Relaxed structures from a DFT study of gaseous GaH3(thf); name: trihydrido(tetrahydrofuran)gallium

They can include metastable forms and fragments. An ion may have rearranged or come apart. Learned potentials proposed many of the starting structures.

The neutral form of GaH3(thf) (4 C, 1 Ga, 11 H and 1 O atoms, singlet), relaxed in ωB97X-D3(BJ):
17
pbc="F F F"
Ga 2.165 -0.708 -1.317
H 1.867 -2.203 -1.723
H 1.743 0.431 -2.336
H 3.329 -0.39 -0.302
C -1.748 -0.126 0.483
C -0.894 0.839 1.341
C 0.462 0.857 0.638
O 0.54 -0.433 0.002
C -0.765 -0.684 -0.555
H -2.587 0.385 -0.01
H -2.168 -0.932 1.101
H -0.786 0.454 2.365
H -1.327 1.847 1.406
H 0.519 1.637 -0.142
H 1.33 0.947 1.303
H -0.838 -0.156 -1.521
H -0.84 -1.765 -0.73

The cation of GaH3(thf) (4 C, 1 Ga, 11 H and 1 O atoms, charge +1, doublet), relaxed in ωB97X-D3(BJ):
17
pbc="F F F"
Ga 1.123 -0.361 -2.234
H -0.178 -0.648 -3.222
H 2.407 0.46 -2.36
H 0.724 -1.938 -2.579
C -0.998 -0.35 1.417
C -0.258 0.989 1.51
C 0.885 0.817 0.526
O 0.31 -0.061 -0.523
C -0.97 -0.654 -0.07
H -0.466 -1.132 1.981
H -2.027 -0.296 1.796
H 0.114 1.202 2.521
H -0.91 1.821 1.203
H 1.746 0.283 0.952
H 1.216 1.741 0.033
H -0.943 -1.723 -0.322
H -1.772 -0.15 -0.629

The anion of GaH3(thf) (4 C, 1 Ga, 11 H and 1 O atoms, charge -1, doublet), relaxed in ωB97X-D3(BJ):
17
pbc="F F F"
Ga 1.666 0.716 -2.507
H 1.109 -0.804 -2.587
H 0.452 1.786 -2.604
H 2.537 0.944 -1.159
C -1.274 -0.099 -0.045
C -0.439 0.9 0.788
C 0.504 -0.008 1.591
O -0.154 -1.273 1.673
C -0.714 -1.467 0.375
H -1.146 0.07 -1.125
H -2.346 -0.022 0.199
H -1.083 1.491 1.46
H 0.125 1.591 0.144
H 1.466 -0.117 1.058
H 0.697 0.338 2.619
H 0.074 -1.784 -0.333
H -1.473 -2.261 0.451

The neutral form of GaH2(thf) (4 C, 1 Ga, 10 H and 1 O atoms, doublet), relaxed in ωB97X-D3(BJ):
16
pbc="F F F"
Ga -1.393 -2.163 -0.298
H -0.214 -2.92 -1.062
H -1.25 -1.921 1.278
C 0.149 0.994 1.008
C 1.28 0.28 0.231
C 0.66 0.001 -1.136
O -0.743 -0.171 -0.858
C -1.081 0.857 0.096
H -0.027 0.508 1.978
H 0.377 2.053 1.197
H 2.195 0.885 0.151
H 1.542 -0.67 0.72
H 1.016 -0.913 -1.626
H 0.769 0.857 -1.825
H -1.285 1.783 -0.466
H -1.995 0.539 0.613

The cation of GaH2(thf) (4 C, 1 Ga, 10 H and 1 O atoms, charge +1, singlet), relaxed in ωB97X-D3(BJ):
16
pbc="F F F"
Ga -1.624 -1.91 -1.04
H -0.788 -2.681 -2.07
H -2.983 -1.751 -0.344
C 0.247 1.428 0.745
C 1.474 0.597 0.356
C 0.934 -0.329 -0.717
O -0.474 -0.559 -0.303
C -0.871 0.402 0.758
H 0.353 1.916 1.723
H 0.047 2.208 -0.006
H 2.303 1.21 -0.024
H 1.845 0.018 1.216
H 1.423 -1.311 -0.773
H 0.902 0.137 -1.712
H -1.863 0.79 0.493
H -0.924 -0.166 1.698

The anion of GaH2(thf) (4 C, 1 Ga, 10 H and 1 O atoms, charge -1, singlet), relaxed in ωB97X-D3(BJ):
16
pbc="F F F"
Ga 0.398 -1.999 -2.359
H -0.776 -2.795 -1.404
H 1.488 -1.842 -1.055
C -0.983 0.482 -0.275
C -0.559 -0.26 1.013
C 0.805 0.363 1.348
O 0.817 1.641 0.71
C 0.206 1.412 -0.56
H -1.902 1.068 -0.111
H -1.176 -0.21 -1.109
H -0.473 -1.342 0.836
H -1.283 -0.087 1.826
H 0.975 0.526 2.425
H 1.616 -0.266 0.938
H -0.077 2.389 -0.98
H 0.924 0.921 -1.243
